Relaxed point defects in CaRhSn2 (Cmcm)

Each is one defect in a periodic cell, named by the atoms that it adds and removes. Nearby atoms may have rearranged, and its site needn't be the most stable one. Unless it was free, the lattice is the bulk crystal's, which may come from another functional.

One Ca vacancy (Ca11Rh12Sn24), relaxed in r2SCAN:
47
Lattice="0 10.9034 0 6.5595 -5.4517 7.4527 0 -21.8067 -14.9053" pbc="T T T"
Sn 0 -17.995 -14.533
Rh 0 -13.247 -13.042
Sn 2.163 -12.487 -11.552
Sn 0 -7.092 -11.551
Sn 2.102 -20.248 -10.896
Sn 0 -14.793 -10.813
Ca 4.362 -22.533 -9.319
Rh 4.372 -19.526 -9.319
Ca 2.198 -17.081 -9.313
Rh 2.187 -14.074 -9.313
Ca 0 -11.615 -9.34
Rh 0 -8.604 -9.297
Sn 2.196 -9.303 -7.832
Sn 0 -3.861 -7.802
Sn 4.458 -14.796 -7.736
Sn 4.397 -17.939 -7.08
Sn 2.182 -12.492 -7.107
Sn 0 -7.025 -7.088
Rh 4.345 -13.155 -5.589
Ca 4.365 -10.178 -5.589
Rh 2.191 -7.736 -5.589
Ca 2.198 -4.722 -5.589
Rh 0 -2.27 -5.589
Ca 0 0.739 -5.589
Sn 4.397 -7.035 -4.099
Sn 2.182 -1.589 -4.072
Sn 0 3.879 -4.091
Sn 4.458 -14.796 -3.443
Sn 0 -3.861 -3.377
Sn 2.196 -9.303 -3.347
Ca 4.362 -11.629 -1.86
Rh 4.372 -8.623 -1.86
Ca 2.198 -6.178 -1.866
Rh 2.187 -3.171 -1.866
Rh 0 2.3 -1.882
Ca 0 -0.711 -1.839
Sn 4.363 -3.851 -0.38
Sn 0 7.014 -0.366
Sn 2.102 1.559 -0.283
Sn 4.378 -7.041 0.346
Sn 2.163 -1.584 0.373
Rh 4.369 -2.284 1.863
Ca 4.362 0.73 1.863
Rh 2.215 3.2 1.863
Ca 2.194 6.177 1.863
Sn 4.378 3.863 3.381
Sn 4.363 -3.851 4.106
